Relaxed structures: Cu3Sb with Ga on 1 of 6 Sb sites

The cell and atoms relaxed within their starting symmetry. The learned potential PET-MAD chose the sites of any additives.

The crystal (Cu18GaSb5), relaxed in r2SCAN:
24
Lattice="6.4305 0.0367 -0.0538 2.8122 6.3511 0.03 0.8157 1.4369 8.287" pbc="T T T"
Cu 5.793 1.445 0.148
Cu 6.701 6.115 0.431
Sb 4.021 5.797 0.925
Cu 1.926 4.109 1.092
Cu 5.874 3.819 1.635
Sb 3.79 2.115 1.837
Cu 1.049 1.862 2.17
Cu 8.376 6.516 2.46
Cu 5.918 6.146 3.05
Cu 3.981 4.389 3.339
Sb 7.671 4.192 3.671
Cu 5.6 2.48 3.944
Cu 3.145 2.206 4.522
Sb 3.844 6.801 4.625
Cu 7.563 6.65 5.033
Cu 5.591 4.752 5.296
Cu 3.123 4.447 5.821
Cu 7.446 2.783 6.018
Ga 4.846 2.548 6.441
Cu 5.638 7.245 6.658
Cu 9.452 6.959 7.116
Sb 7.433 5.179 7.321
Cu 4.719 4.9 7.71
Cu 2.825 3.144 7.955
